Relaxed crystal structures

CsKHfO3 (Cmcm), relaxed in r2SCAN:
{"group": "Cmcm", "cell": {"a": 6.487, "b": 12.449, "c": 5.929}, "sites": [["Cs", "4c", 0, 0.2386, 0.25], ["K", "4c", 0, 0.917, 0.25], ["Hf", "4c", 0, 0.5498, 0.25], ["O", "4c", 0, 0.7033, 0.25], ["O", "8e", 0.297, 0, 0]]}

Cs2ThO3 (C2/m), relaxed in r2SCAN:
{"group": "C2/m", "cell": {"a": 6.647, "b": 11.467, "c": 7.4, "beta": 107.71}, "sites": [["Th", "4g", 0, 0.1668, 0], ["Cs", "2b", 0, 0.5, 0], ["Cs", "2c", 0, 0, 0.5], ["Cs", "4h", 0, 0.659, 0.5], ["O", "4i", 0.1503, 0, 0.1766], ["O", "8j", 0.2687, 0.2941, 0.1808]]}

Cs2ThO3 (P63/mcm), relaxed in r2SCAN:
{"group": "P6_3/mcm", "cell": {"a": 6.96, "c": 6.718}, "sites": [["Th", "2b", 0, 0, 0], ["Cs", "4d", "1/3", "2/3", 0], ["O", "6g", 0.2394, 0, 0.25]]}

Cs2SrThO4 (P2/m), relaxed in r2SCAN:
{"group": "P2/m", "cell": {"a": 6.488, "b": 3.756, "c": 7.247, "beta": 107.86}, "sites": [["Th", "1a", 0, 0, 0], ["Sr", "1e", 0.5, 0.5, 0], ["Cs", "1f", 0, 0.5, 0.5], ["Cs", "1g", 0.5, 0, 0.5], ["O", "2n", 0.2031, 0.5, 0.1726], ["O", "2m", 0.7558, 0, 0.1691]]}

Cs2CaThO4 (P2/m), relaxed in r2SCAN:
{"group": "P2/m", "cell": {"a": 6.262, "b": 3.7, "c": 7.195, "beta": 107.13}, "sites": [["Th", "1a", 0, 0, 0], ["Ca", "1e", 0.5, 0.5, 0], ["Cs", "1f", 0, 0.5, 0.5], ["Cs", "1g", 0.5, 0, 0.5], ["O", "2n", 0.2113, 0.5, 0.1703], ["O", "2m", 0.7404, 0, 0.1662]]}

Cs2CaThO4 (Pnnm), relaxed in r2SCAN:
{"group": "Pnnm", "cell": {"a": 6.268, "b": 13.689, "c": 3.701}, "sites": [["Th", "2a", 0, 0, 0], ["Ca", "2c", 0, 0.5, 0], ["Cs", "4g", 0.3386, 0.2459, 0], ["O", "4g", 0.6848, 0.0841, 0], ["O", "4g", 0.6535, 0.4151, 0]]}
